Relaxed structures: Pmmn Cu3Ge(100) on P-3m1 Rb2PtC2(11-20)

2 cells of Cu3Ge(100) on 1 of Rb2PtC2(11-20), with [010] along [0001]; the film is strained by +2.5% and −0.5% in the plane and −0.7% along its normal. The learned potential PET-MAD placed the film on the substrate, for up to three pairs of terminations. DFT then relaxed up to 6 Å on each side of the interface, with the rest of the substrate held and the rest of the film rigid, and the same atoms of each slab alone.

The interface (18 C, 36 Cu, 12 Ge, 9 Pt and 18 Rb atoms), relaxed in r2SCAN+rVV10:
93
Lattice="5.1905 0 0 0 9.2696 0 0 0 48" pbc="T T F"
Rb 1.69 2.854 6.829
Rb 3.572 6.457 6.832
Pt 0.026 0.022 7.123
C 3.253 0.053 7.128
C 1.99 9.259 7.125
Pt 0.022 4.643 9.359
C 1.987 4.631 9.391
C 3.25 4.661 9.389
Rb 3.745 1.613 9.649
Rb 1.456 7.68 9.641
Pt 0 0 12.193
C 1.96 0 12.193
C 3.23 0 12.193
Rb 1.467 3.09 12.193
Rb 3.723 6.18 12.193
Rb 3.723 1.545 14.869
Pt 0 4.635 14.869
C 1.96 4.635 14.869
C 3.23 4.635 14.869
Rb 1.467 7.725 14.869
Pt 0 0 17.545
C 1.96 0 17.545
C 3.23 0 17.545
Rb 1.467 3.09 17.545
Rb 3.723 6.18 17.545
Rb 3.723 1.545 20.221
Pt 0 4.635 20.221
C 1.96 4.635 20.221
C 3.23 4.635 20.221
Rb 1.467 7.725 20.221
Pt 0 0 22.897
C 1.96 0 22.897
C 3.23 0 22.897
Rb 1.467 3.09 22.897
Rb 3.723 6.18 22.897
C 1.955 4.646 25.44
C 3.22 4.599 25.432
Pt 5.183 4.623 25.446
Rb 3.799 1.499 25.63
Rb 1.325 7.772 25.657
Rb 3.543 6.214 27.95
Rb 1.559 2.967 27.969
C 3.107 0.059 28.64
C 1.836 9.217 28.686
Pt 5.065 9.25 28.737
Cu 3.317 1.191 30.613
Ge 4.558 3.458 30.711
Cu 1.905 8.003 30.659
Cu 0.69 5.645 30.811
Ge 4.575 7.732 30.81
Cu 0.728 1.296 30.861
Cu 3.202 5.705 30.94
Cu 2.016 3.487 30.957
Cu 4.581 0.233 32.744
Ge 1.994 0.326 32.794
Cu 3.335 2.513 32.829
Cu 0.647 2.622 32.916
Cu 4.548 4.885 32.9
Ge 1.945 4.963 32.939
Cu 0.669 7.227 32.895
Cu 3.256 7.284 32.896
Cu 0.677 1.072 34.896
Cu 3.267 1.072 34.9
Cu 2.002 3.365 34.918
Cu 3.265 5.738 34.941
Cu 1.973 8.036 34.934
Ge 4.577 8.042 34.936
Ge 4.568 3.363 34.971
Cu 0.668 5.729 34.956
Ge 1.974 0.316 36.972
Cu 4.566 0.267 37.003
Cu 0.681 2.587 37
Cu 3.293 2.586 37.002
Cu 4.566 4.902 37.003
Ge 1.974 4.95 36.972
Cu 0.681 7.222 37
Cu 3.293 7.221 37.002
Cu 0.705 1.067 39.036
Cu 3.246 1.069 39.038
Cu 1.982 3.444 39.02
Cu 0.705 5.702 39.036
Cu 3.246 5.704 39.038
Cu 1.982 8.079 39.02
Ge 4.576 3.349 39.067
Ge 4.576 7.983 39.067
Cu 4.573 0.279 41.081
Cu 0.704 2.587 41.057
Cu 3.262 2.588 41.061
Cu 4.573 4.914 41.081
Cu 0.704 7.221 41.057
Cu 3.262 7.223 41.061
Ge 1.978 0.297 41.218
Ge 1.978 4.932 41.218

The strained slab of Pmmn Cu3Ge(100) alone (36 Cu and 12 Ge atoms), relaxed in r2SCAN+rVV10:
48
Lattice="5.1905 0 0 0 9.2696 0 0 0 24" pbc="T T F"
Ge 4.563 3.373 6.698
Ge 4.563 8.008 6.698
Cu 1.968 3.382 6.828
Cu 1.968 8.017 6.828
Cu 0.667 1.095 6.856
Cu 3.268 1.095 6.855
Cu 0.667 5.73 6.856
Cu 3.268 5.73 6.855
Ge 1.967 0.293 8.857
Cu 4.563 0.253 8.892
Cu 0.636 2.603 8.902
Cu 3.3 2.603 8.902
Ge 1.967 4.928 8.857
Cu 4.563 4.888 8.892
Cu 0.636 7.238 8.902
Cu 3.3 7.237 8.902
Cu 0.677 1.093 10.945
Cu 3.253 1.094 10.945
Cu 0.677 5.728 10.945
Cu 3.253 5.729 10.945
Cu 1.969 3.399 10.956
Ge 4.564 3.376 10.989
Cu 1.969 8.034 10.956
Ge 4.564 8.011 10.989
Ge 1.962 0.317 13.004
Cu 4.554 0.268 13.035
Cu 0.669 2.588 13.031
Cu 3.281 2.587 13.033
Cu 4.554 4.903 13.035
Ge 1.962 4.951 13.004
Cu 0.669 7.223 13.031
Cu 3.281 7.222 13.033
Cu 0.693 1.068 15.067
Cu 3.234 1.07 15.069
Ge 4.564 3.349 15.099
Cu 1.97 3.445 15.052
Cu 0.693 5.703 15.067
Cu 3.234 5.705 15.069
Ge 4.564 7.984 15.099
Cu 1.97 8.08 15.052
Cu 4.561 0.28 17.113
Cu 0.692 2.587 17.089
Cu 3.25 2.589 17.093
Cu 4.561 4.915 17.113
Cu 0.692 7.222 17.089
Cu 3.25 7.223 17.093
Ge 1.966 0.298 17.25
Ge 1.966 4.933 17.25
